Relaxed structures from a DFT study of the step SiH4(g) → SiH3* + H* (at two bonded surface atoms (bare Si and bare C)) on otherwise H-covered 4H-SiC(11-20)

They can include metastable forms, forms that only their symmetry keeps from distorting, and reference structures, such as a clean host or a free molecule. Many lattices were held, and may come from another functional. Learned potentials proposed many of the starting structures, and made any amorphous part.

A slab (40 C, 30 H and 40 Si atoms), relaxed in r2SCAN+rVV10 with the first 32 atoms held:
110
Lattice="10.6518 0 0 0 10.0684 0 0 0 19" pbc="T T F"
H 0.185 2.021 4.75
H 5.511 2.021 4.75
H 3.736 4.538 4.75
H 9.062 4.538 4.75
H 1.59 7.055 4.75
H 6.916 7.055 4.75
H 3.365 9.572 4.75
H 8.691 9.572 4.75
H 3.172 2.25 5.085
H 8.498 2.25 5.085
H 1.397 4.767 5.085
H 6.723 4.767 5.085
H 3.929 7.284 5.085
H 9.255 7.284 5.085
H 0.379 9.801 5.085
H 5.704 9.801 5.085
Si 2.663 0 5.967
Si 7.989 0 5.967
C 2.663 1.89 5.967
C 7.989 1.89 5.967
Si 0.888 2.517 5.967
Si 6.213 2.517 5.967
C 0.888 4.407 5.967
C 6.213 4.407 5.967
Si 4.438 5.034 5.967
Si 9.764 5.034 5.967
C 4.438 6.924 5.967
C 9.764 6.924 5.967
Si 0.888 7.551 5.967
Si 6.213 7.551 5.967
C 0.888 9.441 5.967
C 6.213 9.441 5.967
Si 5.319 0.004 7.489
Si 10.641 0.005 7.488
C 5.325 1.895 7.492
C 10.65 1.896 7.492
Si 3.556 2.515 7.489
Si 8.879 2.521 7.49
C 3.549 4.398 7.495
C 8.882 4.402 7.494
Si 1.778 5.039 7.491
Si 7.113 5.037 7.488
C 1.776 6.93 7.494
C 7.102 6.929 7.493
Si 3.546 7.557 7.486
Si 8.871 7.556 7.489
C 3.547 9.436 7.495
C 8.872 9.436 7.494
Si 2.654 0.002 9.026
Si 7.984 0.003 9.03
C 2.661 1.894 9.023
C 7.991 1.896 9.025
Si 0.887 2.52 9.029
Si 6.217 2.522 9.03
C 0.887 4.408 9.025
C 6.233 4.411 9.023
Si 4.462 5.036 9.004
Si 9.761 5.036 9.033
C 4.437 6.928 9.024
C 9.76 6.93 9.026
Si 0.879 7.555 9.027
Si 6.217 7.554 9.033
C 0.88 9.441 9.024
C 6.209 9.437 9.022
Si 3.533 7.569 10.548
Si 5.321 0.003 10.558
Si 10.641 0.004 10.562
C 5.324 1.881 10.557
C 10.649 1.893 10.566
Si 3.563 2.501 10.557
Si 8.878 2.524 10.565
C 3.523 4.388 10.573
C 8.884 4.403 10.574
Si 1.763 5.043 10.563
Si 7.113 5.036 10.611
C 1.773 6.928 10.565
C 7.105 6.93 10.573
Si 8.872 7.557 10.565
C 3.546 9.441 10.565
C 8.873 9.44 10.569
Si 4.654 5.109 11.816
C 4.464 6.913 12.047
Si 2.655 0.012 12.092
Si 7.976 0.023 12.09
C 2.646 1.887 12.069
C 7.964 1.89 12.065
Si 0.891 2.525 12.087
Si 6.219 2.563 12.084
C 0.863 4.387 12.067
C 6.203 4.382 12.069
Si 9.759 5.043 12.11
C 9.78 6.919 12.074
Si 0.876 7.561 12.089
Si 6.235 7.564 12.109
C 0.91 9.422 12.063
C 6.232 9.423 12.062
H 3.168 2.258 12.963
H 8.463 2.268 12.967
H 1.386 4.738 12.971
H 3.945 7.184 12.975
H 9.269 7.293 12.971
H 0.394 9.769 12.97
H 5.721 9.781 12.968
H 0.207 2.055 13.327
H 5.527 2.052 13.305
H 1.576 7.094 13.324
H 3.344 9.608 13.327
H 8.662 9.621 13.329
H 9.095 4.574 13.353
H 6.898 7.116 13.36

A slab (40 C, 30 H and 40 Si atoms), relaxed in rev-vdW-DF2 with the first 32 atoms held:
110
Lattice="10.6518 0 0 0 10.0684 0 0 0 19" pbc="T T F"
H 0.185 2.021 4.75
H 5.511 2.021 4.75
H 3.736 4.538 4.75
H 9.062 4.538 4.75
H 1.59 7.055 4.75
H 6.916 7.055 4.75
H 3.365 9.572 4.75
H 8.691 9.572 4.75
H 3.172 2.25 5.085
H 8.498 2.25 5.085
H 1.397 4.767 5.085
H 6.723 4.767 5.085
H 3.929 7.284 5.085
H 9.255 7.284 5.085
H 0.379 9.801 5.085
H 5.704 9.801 5.085
Si 2.663 0 5.967
Si 7.989 0 5.967
C 2.663 1.89 5.967
C 7.989 1.89 5.967
Si 0.888 2.517 5.967
Si 6.213 2.517 5.967
C 0.888 4.407 5.967
C 6.213 4.407 5.967
Si 4.438 5.034 5.967
Si 9.764 5.034 5.967
C 4.438 6.924 5.967
C 9.764 6.924 5.967
Si 0.888 7.551 5.967
Si 6.213 7.551 5.967
C 0.888 9.441 5.967
C 6.213 9.441 5.967
Si 5.322 0.003 7.503
Si 10.644 0.003 7.501
C 0.004 1.896 7.505
C 5.331 1.896 7.505
Si 3.556 2.514 7.502
Si 8.88 2.52 7.503
C 3.551 4.399 7.507
C 8.883 4.403 7.505
Si 1.775 5.037 7.504
Si 7.109 5.035 7.502
C 1.771 6.93 7.506
C 7.096 6.929 7.505
Si 3.545 7.555 7.499
Si 8.87 7.554 7.502
C 3.545 9.437 7.506
C 8.87 9.437 7.506
Si 2.657 0.001 9.047
C 2.666 1.894 9.045
C 7.996 1.896 9.047
C 0.886 4.407 9.046
C 6.233 4.411 9.047
Si 4.459 5.035 9.028
C 4.432 6.928 9.046
C 9.755 6.93 9.048
Si 0.877 7.554 9.048
C 0.881 9.441 9.045
C 6.21 9.437 9.044
Si 7.987 0.002 9.052
Si 0.889 2.519 9.051
Si 6.22 2.521 9.052
Si 9.758 5.035 9.054
Si 6.214 7.552 9.054
Si 5.326 0.001 10.588
Si 10.647 0.003 10.592
C 0.006 1.894 10.598
C 5.332 1.882 10.59
Si 3.565 2.499 10.587
Si 8.881 2.523 10.595
C 3.519 4.388 10.6
C 8.885 4.404 10.605
Si 1.756 5.042 10.593
Si 7.11 5.037 10.64
C 1.764 6.93 10.597
C 7.097 6.932 10.604
Si 3.529 7.569 10.576
Si 8.869 7.556 10.594
C 3.545 9.443 10.596
C 8.873 9.441 10.599
Si 4.643 5.107 11.863
Si 2.664 0.01 12.139
Si 7.985 0.021 12.136
C 2.658 1.891 12.117
C 7.976 1.893 12.112
Si 0.894 2.523 12.133
Si 6.222 2.559 12.129
C 0.863 4.392 12.114
C 6.206 4.386 12.114
C 4.454 6.919 12.091
C 9.769 6.922 12.121
Si 0.874 7.559 12.135
C 0.91 9.426 12.11
C 6.231 9.427 12.108
Si 9.749 5.041 12.157
Si 6.233 7.56 12.155
H 3.189 2.272 13.012
H 8.484 2.278 13.016
H 1.397 4.75 13.019
H 3.925 7.195 13.022
H 9.249 7.305 13.02
H 0.384 9.781 13.019
H 5.712 9.792 13.017
H 0.199 2.045 13.378
H 5.52 2.045 13.358
H 9.073 4.563 13.404
H 1.585 7.084 13.374
H 6.906 7.104 13.412
H 3.362 9.595 13.378
H 8.68 9.609 13.379

A slab (40 C, 30 H and 40 Si atoms), relaxed in PBEsol with the first 32 atoms held:
110
Lattice="10.6518 0 0 0 10.0684 0 0 0 19" pbc="T T F"
H 0.185 2.021 4.75
H 5.511 2.021 4.75
H 3.736 4.538 4.75
H 9.062 4.538 4.75
H 1.59 7.055 4.75
H 6.916 7.055 4.75
H 3.365 9.572 4.75
H 8.691 9.572 4.75
H 3.172 2.25 5.085
H 8.498 2.25 5.085
H 1.397 4.767 5.085
H 6.723 4.767 5.085
H 3.929 7.284 5.085
H 9.255 7.284 5.085
H 0.379 9.801 5.085
H 5.704 9.801 5.085
Si 2.663 0 5.967
Si 7.989 0 5.967
C 2.663 1.89 5.967
C 7.989 1.89 5.967
Si 0.888 2.517 5.967
Si 6.213 2.517 5.967
C 0.888 4.407 5.967
C 6.213 4.407 5.967
Si 4.438 5.034 5.967
Si 9.764 5.034 5.967
C 4.438 6.924 5.967
C 9.764 6.924 5.967
Si 0.888 7.551 5.967
Si 6.213 7.551 5.967
C 0.888 9.441 5.967
C 6.213 9.441 5.967
Si 5.32 0.002 7.495
Si 10.643 0.003 7.494
C 0 1.895 7.497
C 5.327 1.895 7.497
Si 3.555 2.513 7.495
Si 8.879 2.519 7.496
C 3.55 4.398 7.499
C 8.882 4.401 7.497
Si 1.777 5.037 7.497
Si 7.111 5.035 7.494
C 1.774 6.929 7.498
C 7.1 6.927 7.497
Si 3.546 7.554 7.492
Si 8.871 7.553 7.495
C 3.546 9.436 7.499
C 8.871 9.436 7.498
Si 2.655 0.001 9.033
Si 7.985 0.001 9.037
C 2.663 1.893 9.032
C 7.993 1.894 9.034
Si 0.888 2.518 9.037
Si 6.218 2.521 9.038
C 0.886 4.406 9.033
C 6.234 4.41 9.033
Si 4.461 5.034 9.014
Si 9.76 5.035 9.039
C 4.435 6.926 9.033
C 9.759 6.928 9.035
Si 0.878 7.554 9.034
Si 6.216 7.551 9.04
C 0.881 9.44 9.032
C 6.21 9.436 9.031
Si 5.323 0.001 10.569
Si 10.644 0.003 10.573
C 0.002 1.893 10.578
C 5.328 1.882 10.569
Si 3.563 2.498 10.569
Si 8.879 2.522 10.576
C 3.519 4.387 10.581
C 8.885 4.402 10.582
Si 1.758 5.042 10.575
Si 7.112 5.036 10.621
C 1.768 6.929 10.577
C 7.1 6.93 10.583
Si 3.531 7.569 10.557
Si 8.871 7.555 10.576
C 3.545 9.442 10.574
C 8.873 9.439 10.578
Si 4.657 5.114 11.821
Si 2.656 0.011 12.105
Si 7.979 0.021 12.104
C 2.654 1.889 12.092
C 7.973 1.892 12.087
Si 0.894 2.525 12.104
Si 6.223 2.561 12.097
C 0.864 4.392 12.088
C 6.213 4.388 12.095
Si 9.754 5.041 12.124
C 4.457 6.918 12.065
C 9.771 6.92 12.097
Si 0.873 7.56 12.105
Si 6.233 7.563 12.125
C 0.906 9.426 12.085
C 6.228 9.428 12.083
H 3.191 2.262 12.988
H 8.483 2.277 12.992
H 1.391 4.756 12.996
H 3.923 7.187 12.998
H 9.247 7.302 12.995
H 0.38 9.785 12.994
H 5.71 9.796 12.992
H 5.516 2.044 13.327
H 1.59 7.084 13.345
H 3.359 9.592 13.346
H 8.677 9.604 13.348
H 0.194 2.046 13.35
H 9.075 4.557 13.371
H 6.91 7.106 13.383

A slab (40 C, 34 H and 41 Si atoms), relaxed in r2SCAN+rVV10 with the first 32 atoms held:
115
Lattice="10.6518 0 0 0 10.0684 0 0 0 20" pbc="T T F"
H 0.185 2.021 4.75
H 5.511 2.021 4.75
H 3.736 4.538 4.75
H 9.062 4.538 4.75
H 1.59 7.055 4.75
H 6.916 7.055 4.75
H 3.365 9.572 4.75
H 8.691 9.572 4.75
H 3.172 2.25 5.085
H 8.498 2.25 5.085
H 1.397 4.767 5.085
H 6.723 4.767 5.085
H 3.929 7.284 5.085
H 9.255 7.284 5.085
H 0.379 9.801 5.085
H 5.704 9.801 5.085
Si 2.663 0 5.967
Si 7.989 0 5.967
C 2.663 1.89 5.967
C 7.989 1.89 5.967
Si 0.888 2.517 5.967
Si 6.213 2.517 5.967
C 0.888 4.407 5.967
C 6.213 4.407 5.967
Si 4.438 5.034 5.967
Si 9.764 5.034 5.967
C 4.438 6.924 5.967
C 9.764 6.924 5.967
Si 0.888 7.551 5.967
Si 6.213 7.551 5.967
C 0.888 9.441 5.967
C 6.213 9.441 5.967
Si 5.317 0.005 7.487
Si 10.641 0.003 7.487
C 5.325 1.898 7.492
C 10.649 1.894 7.491
Si 3.555 2.522 7.487
Si 8.88 2.52 7.487
C 3.558 4.403 7.493
C 8.88 4.401 7.494
Si 1.785 5.038 7.486
Si 7.111 5.038 7.5
C 1.776 6.929 7.492
C 7.102 6.929 7.494
Si 3.546 7.556 7.487
Si 8.871 7.555 7.49
C 3.546 9.437 7.493
C 8.872 9.435 7.494
Si 2.653 0.003 9.025
Si 7.983 -0.001 9.028
C 2.661 1.895 9.019
C 7.99 1.892 9.021
Si 0.888 2.518 9.025
Si 6.219 2.525 9.025
C 0.892 4.405 9.018
Si 4.451 5.038 9.024
Si 9.766 5.035 9.027
C 4.437 6.93 9.021
C 9.759 6.927 9.028
Si 0.881 7.553 9.026
Si 6.21 7.552 9.029
C 0.879 9.439 9.022
C 6.207 9.44 9.021
C 6.227 4.411 9.053
Si 5.311 0.015 10.548
C 3.563 4.405 10.548
Si 1.796 5.038 10.544
C 5.32 1.903 10.55
C 10.646 1.888 10.562
Si 3.553 2.525 10.551
Si 8.877 2.518 10.556
C 8.879 4.398 10.566
Si 7.111 5.039 10.62
C 1.775 6.926 10.559
C 7.097 6.927 10.575
Si 8.869 7.549 10.57
Si 3.54 7.558 10.552
C 3.545 9.44 10.559
C 8.872 9.432 10.569
Si 10.642 10.066 10.561
C 0.898 4.38 12.038
C 6.22 9.443 12.046
Si 2.655 0.01 12.084
Si 7.97 0.015 12.084
C 2.649 1.881 12.06
C 7.96 1.885 12.061
Si 0.901 2.522 12.076
Si 6.206 2.519 12.081
Si 4.433 5.046 12.08
Si 9.808 5.022 12.07
C 4.444 6.92 12.061
C 9.782 6.897 12.077
Si 0.881 7.55 12.087
Si 6.183 7.589 12.07
C 0.91 9.413 12.062
C 6.206 4.403 12.176
H 3.152 2.251 12.962
H 8.471 2.251 12.96
H 1.401 4.728 12.951
H 3.936 7.285 12.963
H 9.272 7.254 12.982
H 0.396 9.762 12.97
H 5.708 9.786 12.957
H 5.484 2.014 13.283
H 0.209 2.069 13.319
H 9.196 4.461 13.297
H 3.687 4.566 13.273
H 1.577 7.081 13.322
H 6.861 7.184 13.322
H 3.343 9.613 13.323
H 8.645 9.615 13.328
Si 6.704 4.709 13.991
H 7.786 5.652 14.318
H 7.083 3.404 14.598
H 5.495 5.195 14.711

A slab (40 C, 34 H and 41 Si atoms), relaxed in rev-vdW-DF2 with the first 32 atoms held:
115
Lattice="10.6518 0 0 0 10.0684 0 0 0 20" pbc="T T F"
H 0.185 2.021 4.75
H 5.511 2.021 4.75
H 3.736 4.538 4.75
H 9.062 4.538 4.75
H 1.59 7.055 4.75
H 6.916 7.055 4.75
H 3.365 9.572 4.75
H 8.691 9.572 4.75
H 3.172 2.25 5.085
H 8.498 2.25 5.085
H 1.397 4.767 5.085
H 6.723 4.767 5.085
H 3.929 7.284 5.085
H 9.255 7.284 5.085
H 0.379 9.801 5.085
H 5.704 9.801 5.085
Si 2.663 0 5.967
Si 7.989 0 5.967
C 2.663 1.89 5.967
C 7.989 1.89 5.967
Si 0.888 2.517 5.967
Si 6.213 2.517 5.967
C 0.888 4.407 5.967
C 6.213 4.407 5.967
Si 4.438 5.034 5.967
Si 9.764 5.034 5.967
C 4.438 6.924 5.967
C 9.764 6.924 5.967
Si 0.888 7.551 5.967
Si 6.213 7.551 5.967
C 0.888 9.441 5.967
C 6.213 9.441 5.967
Si 5.32 0.003 7.5
Si 10.644 0.002 7.501
C 0.002 1.895 7.503
C 5.33 1.898 7.504
Si 3.555 2.52 7.5
Si 8.88 2.518 7.5
C 3.559 4.403 7.504
C 8.882 4.402 7.505
Si 1.782 5.036 7.5
Si 7.108 5.037 7.513
C 1.771 6.93 7.505
C 7.097 6.93 7.506
Si 3.546 7.554 7.5
Si 8.871 7.553 7.503
C 3.545 9.438 7.505
C 8.87 9.436 7.506
Si 2.656 0.001 9.047
C 2.665 1.895 9.042
C 7.994 1.892 9.044
Si 0.889 2.517 9.047
Si 6.221 2.524 9.047
C 0.891 4.405 9.041
Si 4.449 5.036 9.045
Si 9.762 5.034 9.048
C 4.432 6.929 9.043
Si 0.879 7.552 9.048
C 0.879 9.439 9.044
C 6.208 9.44 9.043
C 6.227 4.411 9.077
C 9.754 6.927 9.05
Si 6.208 7.55 9.05
Si 7.986 10.066 9.05
Si 5.316 0.013 10.578
C 0.002 1.89 10.595
C 5.327 1.903 10.582
Si 3.556 2.524 10.581
Si 8.88 2.517 10.587
C 3.564 4.406 10.579
C 8.878 4.4 10.597
Si 1.792 5.037 10.575
C 1.767 6.927 10.591
C 7.089 6.928 10.606
Si 8.866 7.548 10.6
Si 3.537 7.557 10.582
C 3.545 9.44 10.59
C 8.872 9.433 10.6
Si 10.646 10.066 10.591
Si 7.106 5.037 10.654
Si 2.664 0.008 12.13
Si 7.979 0.012 12.13
C 2.66 1.884 12.107
C 7.971 1.888 12.107
Si 0.903 2.521 12.123
Si 6.208 2.516 12.126
C 0.898 4.386 12.085
Si 4.425 5.043 12.126
Si 9.799 5.021 12.115
C 4.433 6.922 12.108
C 9.77 6.902 12.124
Si 0.879 7.549 12.133
Si 6.181 7.586 12.116
C 0.909 9.419 12.108
C 6.219 9.446 12.093
C 6.206 4.405 12.227
H 3.174 2.263 13.01
H 8.491 2.262 13.009
H 1.41 4.742 13.001
H 3.915 7.295 13.011
H 9.251 7.267 13.031
H 0.386 9.775 13.019
H 5.698 9.797 13.006
H 5.477 2.002 13.335
H 9.177 4.449 13.345
H 3.671 4.554 13.325
H 0.202 2.06 13.373
H 1.584 7.073 13.374
H 6.871 7.175 13.372
H 3.361 9.601 13.374
H 8.663 9.603 13.38
Si 6.702 4.711 14.056
H 7.79 5.659 14.398
H 7.078 3.389 14.661
H 5.477 5.195 14.771

A slab (40 C, 34 H and 41 Si atoms), relaxed in PBEsol with the first 32 atoms held:
115
Lattice="10.6518 0 0 0 10.0684 0 0 0 20" pbc="T T F"
H 0.185 2.021 4.75
H 5.511 2.021 4.75
H 3.736 4.538 4.75
H 9.062 4.538 4.75
H 1.59 7.055 4.75
H 6.916 7.055 4.75
H 3.365 9.572 4.75
H 8.691 9.572 4.75
H 3.172 2.25 5.085
H 8.498 2.25 5.085
H 1.397 4.767 5.085
H 6.723 4.767 5.085
H 3.929 7.284 5.085
H 9.255 7.284 5.085
H 0.379 9.801 5.085
H 5.704 9.801 5.085
Si 2.663 0 5.967
Si 7.989 0 5.967
C 2.663 1.89 5.967
C 7.989 1.89 5.967
Si 0.888 2.517 5.967
Si 6.213 2.517 5.967
C 0.888 4.407 5.967
C 6.213 4.407 5.967
Si 4.438 5.034 5.967
Si 9.764 5.034 5.967
C 4.438 6.924 5.967
C 9.764 6.924 5.967
Si 0.888 7.551 5.967
Si 6.213 7.551 5.967
C 0.888 9.441 5.967
C 6.213 9.441 5.967
Si 5.319 0.003 7.493
Si 10.643 0.002 7.493
C -0.001 1.893 7.495
C 5.327 1.897 7.497
Si 3.554 2.52 7.493
Si 8.88 2.518 7.494
C 3.558 4.402 7.497
C 8.88 4.4 7.497
Si 1.783 5.036 7.493
Si 7.109 5.036 7.505
C 1.774 6.928 7.497
C 7.1 6.928 7.498
Si 3.547 7.554 7.493
Si 8.872 7.552 7.496
C 3.546 9.436 7.498
C 8.871 9.434 7.498
Si 2.655 0 9.033
C 2.662 1.893 9.029
C 7.991 1.89 9.031
Si 0.888 2.516 9.033
Si 6.219 2.522 9.034
C 0.891 4.404 9.028
Si 4.449 5.035 9.032
Si 9.765 5.033 9.033
C 4.435 6.928 9.031
C 9.757 6.926 9.037
Si 0.88 7.551 9.034
Si 6.209 7.55 9.036
C 0.88 9.438 9.031
C 6.208 9.439 9.031
Si 7.984 10.066 9.036
C 6.227 4.41 9.06
Si 5.314 0.011 10.562
C 5.324 1.901 10.564
C 10.65 1.888 10.573
Si 3.554 2.522 10.564
Si 8.879 2.517 10.568
C 3.563 4.404 10.561
C 8.879 4.399 10.574
Si 1.793 5.036 10.558
Si 7.11 5.038 10.626
C 1.77 6.926 10.571
C 7.094 6.927 10.584
Si 8.868 7.548 10.581
Si 3.538 7.555 10.564
C 3.545 9.438 10.57
C 8.871 9.432 10.579
Si 10.644 10.066 10.572
Si 2.658 0.008 12.1
Si 7.975 0.013 12.1
C 2.656 1.882 12.083
C 7.969 1.888 12.084
Si 0.902 2.521 12.094
Si 6.211 2.52 12.098
C 0.897 4.385 12.063
Si 4.434 5.044 12.096
Si 9.8 5.022 12.085
C 4.435 6.92 12.083
C 9.772 6.901 12.099
Si 0.877 7.55 12.103
Si 6.181 7.583 12.087
C 0.906 9.418 12.083
C 6.219 9.444 12.071
C 6.211 4.408 12.185
H 3.172 2.26 12.987
H 8.489 2.263 12.987
H 1.411 4.743 12.979
H 3.915 7.294 12.987
H 9.25 7.265 13.007
H 0.383 9.777 12.994
H 5.698 9.798 12.984
H 5.479 2.018 13.316
H 0.194 2.058 13.342
H 3.69 4.548 13.305
H 9.161 4.451 13.317
H 1.589 7.073 13.344
H 6.872 7.152 13.346
H 3.358 9.597 13.344
H 8.664 9.6 13.35
Si 6.711 4.719 13.996
H 7.806 5.668 14.342
H 7.085 3.393 14.603
H 5.482 5.206 14.715
